Relaxed surfaces of Y4Ga2O9 (P21/c)

Miller indices refer to the conventional cell with roughly a = 7.5 Å, b = 10.7 Å, c = 11.4 Å, beta = 108.2°. A slab's termination, or an adsorbate's site, needn't be the most stable one. Unless it was free, the lattice is the bulk crystal's, which may come from another functional.

A (20-1) slab with OH added as an adsorbate (Ga16HO73Y32, net moment 1 μB), relaxed in HSE06+D4 with the first 75 atoms held:
122
Lattice="10.5877 0 0 0 21.5311 0 0 0 23.3352" pbc="T T F"
O 1.845 5.12 6.282
O 2.703 11.941 6.581
Ga 1.747 6.887 6.73
O 0.206 7.857 6.748
O 2.918 8.368 6.652
O 0.368 1.049 6.81
Ga 1.93 17.339 6.835
Y 1.148 3.201 6.855
O 2.468 15.657 6.873
O 0.308 18.157 6.949
O 2.893 18.862 6.851
Y 1.373 10.037 6.956
O 10.54 11.895 6.984
Y 1.32 13.571 7.014
Y 1.182 20.488 7.002
O 2.758 2.91 8.218
Ga 3.567 11.961 8.222
O 2.794 21.219 8.222
O 7.91 2.618 8.296
O 8.314 5.922 8.379
Y 9.442 1.139 8.545
O 2.457 6.572 8.518
Y 9.363 7.829 8.46
O 7.888 9.54 8.508
O 10.574 14.71 8.482
O 10.485 3.464 8.575
Y 3.978 8.311 8.605
Y 9.197 11.359 8.64
Ga 8.72 4.21 8.669
Y 3.871 4.858 8.744
O 0.089 9.679 8.687
O 5.096 12.772 8.682
Ga 8.808 14.828 8.718
Y 4.082 15.211 8.715
Y 9.569 18.206 8.731
Y 4.181 19.304 8.664
O 10.419 20.411 8.659
Ga 3.561 1.29 8.784
O 5.219 6.541 8.826
O 2.854 10.326 8.782
O 4.945 17.299 8.759
O 5.297 1.448 8.927
O 7.998 13.286 8.896
O 2.584 13.46 8.886
O 8.097 16.44 8.901
O 2.49 15.92 10.089
O 8.003 18.9 10.104
O 7.777 0.534 10.193
O 2.713 19.116 10.211
Ga 1.793 6.587 10.255
O 5.348 9.164 10.341
Ga 7.121 9.47 10.256
O 2.708 1.256 10.42
Y 6.52 2.413 10.375
O 8.002 4.222 10.415
O 5.221 4.264 10.368
Y 6.632 6.086 10.439
O 0.067 7.144 10.352
O 0.087 11.952 10.371
Y 1.08 14.053 10.379
Y 6.552 17.106 10.381
Y 1.338 20.923 10.396
O 10.515 1.213 10.467
Y 1.226 3.065 10.461
Y 1.258 9.903 10.454
Y 6.374 12.956 10.456
O 5.381 15.057 10.464
O 0.055 17.845 10.494
O 5.361 19.865 10.483
O 2.483 4.944 10.642
O 8.007 7.893 10.624
Ga 1.827 17.539 10.579
Ga 7.087 20.422 10.58
O 2.709 8.109 10.731
O 7.784 11.089 10.746
O 10.582 3.961 11.907
Ga 8.855 4.18 12.04
O 10.196 9.725 12.045
O 2.682 13.733 11.986
O 10.497 20.461 11.984
Y 9.172 0.638 12.056
Ga 3.438 1.268 12.148
O 5.139 6.562 12.148
Y 4.252 8.869 12.1
O 2.815 10.549 12.099
Y 9.327 11.793 12.096
O 5.248 12.201 12.141
O 10.162 14.224 12.059
Y 3.9 15.621 12.117
O 8.079 16.679 12.101
O 5.344 17.35 12.11
O 5.207 1.977 12.232
Y 9.472 7.716 12.151
O 7.635 13.476 12.17
Y 9.269 18.71 12.203
Y 4.148 4.361 12.263
O 2.603 17.444 12.311
Y 4.041 19.187 12.325
O 7.76 20.455 12.306
O 3.013 21.086 12.43
O 2.644 2.861 12.525
Ga 3.455 12.186 12.544
O 8.044 2.551 12.592
O 8.103 5.782 12.591
Ga 8.62 14.975 12.603
Y 6.471 6.496 13.793
Y 6.25 13.078 13.843
O 5.408 15.144 13.803
Y 6.595 17.125 13.848
Y 6.431 2.284 13.943
O 5.606 8.759 13.867
O 5.662 4.408 13.99
O 8.202 8.095 13.984
Ga 7.208 9.584 14.014
O 7.695 11.274 13.983
O 5.498 19.179 14.033
Ga 7.035 20.169 14.074
O 8.201 18.676 14.157
O 7.705 15.056 14.326
O 4.037 12.392 14.393
O 7.099 0.375 14.567
H 3.423 12.783 15.011
